Relaxed crystal structures

ZrTi3N4 (Pm-3m), relaxed in r2SCAN+rVV10:
{"group": "Pm-3m", "cell": {"a": 4.335}, "sites": [["Zr", "1a", 0, 0, 0], ["Ti", "3c", 0, 0.5, 0.5], ["N", "1b", 0.5, 0.5, 0.5], ["N", "3d", 0.5, 0, 0]]}

Ti3N4 (Pm-3m), relaxed in r2SCAN+rVV10:
{"group": "Pm-3m", "cell": {"a": 4.134}, "sites": [["Ti", "3c", 0, 0.5, 0.5], ["N", "1b", 0.5, 0.5, 0.5], ["N", "3d", 0.5, 0, 0]]}

Ti3ON3 (Pm-3m), relaxed in r2SCAN+rVV10:
{"group": "Pm-3m", "cell": {"a": 4.128}, "sites": [["Ti", "3c", 0, 0.5, 0.5], ["O", "1b", 0.5, 0.5, 0.5], ["N", "3d", 0.5, 0, 0]]}

Ti3O3N (Pm-3m), relaxed in r2SCAN+rVV10:
{"group": "Pm-3m", "cell": {"a": 4.104}, "sites": [["Ti", "3c", 0, 0.5, 0.5], ["N", "1b", 0.5, 0.5, 0.5], ["O", "3d", 0.5, 0, 0]]}

CsAcTi2O6 (Pm-3m), relaxed in r2SCAN+rVV10:
{"group": "Pm-3m", "cell": {"a": 7.996}, "sites": [["Cs", "1a", 0, 0, 0], ["Cs", "3d", 0.5, 0, 0], ["Ac", "1b", 0.5, 0.5, 0.5], ["Ac", "3c", 0, 0.5, 0.5], ["Ti", "8g", 0.2482, 0.2482, 0.2482], ["O", "12i", 0, 0.2637, 0.2637], ["O", "12j", 0.5, 0.2612, 0.2612]]}

RaSrTi2O6 (Pm-3m), relaxed in r2SCAN+rVV10:
{"group": "Pm-3m", "cell": {"a": 7.939}, "sites": [["Ra", "1a", 0, 0, 0], ["Ra", "3d", 0.5, 0, 0], ["Sr", "1b", 0.5, 0.5, 0.5], ["Sr", "3c", 0, 0.5, 0.5], ["Ti", "8g", 0.2542, 0.2542, 0.2542], ["O", "12i", 0, 0.2569, 0.2569], ["O", "12j", 0.5, 0.2563, 0.2563]]}

Ti3O4 (Pm-3m), relaxed in r2SCAN+rVV10:
{"group": "Pm-3m", "cell": {"a": 4.108}, "sites": [["Ti", "3c", 0, 0.5, 0.5], ["O", "1b", 0.5, 0.5, 0.5], ["O", "3d", 0.5, 0, 0]]}

RaCaTi2O6 (Pm-3m), relaxed in r2SCAN+rVV10:
{"group": "Pm-3m", "cell": {"a": 7.889}, "sites": [["Ra", "1a", 0, 0, 0], ["Ra", "3d", 0.5, 0, 0], ["Ca", "1b", 0.5, 0.5, 0.5], ["Ca", "3c", 0, 0.5, 0.5], ["Ti", "8g", 0.256, 0.256, 0.256], ["O", "12i", 0, 0.2603, 0.2603], ["O", "12j", 0.5, 0.2591, 0.2591]]}

RaLaTi2O6 (Pm-3m), relaxed in r2SCAN+rVV10:
{"group": "Pm-3m", "cell": {"a": 7.961}, "sites": [["Ra", "1a", 0, 0, 0], ["Ra", "3d", 0.5, 0, 0], ["La", "1b", 0.5, 0.5, 0.5], ["La", "3c", 0, 0.5, 0.5], ["Ti", "8g", 0.2533, 0.2533, 0.2533], ["O", "12i", 0, 0.2617, 0.2617], ["O", "12j", 0.5, 0.26, 0.26]]}

RbThTi2O6 (Pm-3m), relaxed in r2SCAN:
{"group": "Pm-3m", "cell": {"a": 7.875}, "sites": [["Rb", "1a", 0, 0, 0], ["Rb", "3d", 0.5, 0, 0], ["Th", "1b", 0.5, 0.5, 0.5], ["Th", "3c", 0, 0.5, 0.5], ["Ti", "8g", 0.2493, 0.2493, 0.2493], ["O", "12i", 0, 0.2732, 0.2732], ["O", "12j", 0.5, 0.2675, 0.2675]]}

Ba7Ti8O24 (Pm-3m), relaxed in r2SCAN+rVV10:
{"group": "Pm-3m", "cell": {"a": 7.94}, "sites": [["Ba", "3d", 0.5, 0, 0], ["Ba", "1b", 0.5, 0.5, 0.5], ["Ba", "3c", 0, 0.5, 0.5], ["Ti", "8g", 0.2449, 0.2449, 0.2449], ["O", "12i", 0, 0.2527, 0.2527], ["O", "12j", 0.5, 0.2491, 0.2491]]}

TiO (Pm-3m), relaxed in r2SCAN:
{"group": "Pm-3m", "cell": {"a": 4.058}, "sites": [["Ti", "3c", 0, 0.5, 0.5], ["O", "3d", 0.5, 0, 0]]}
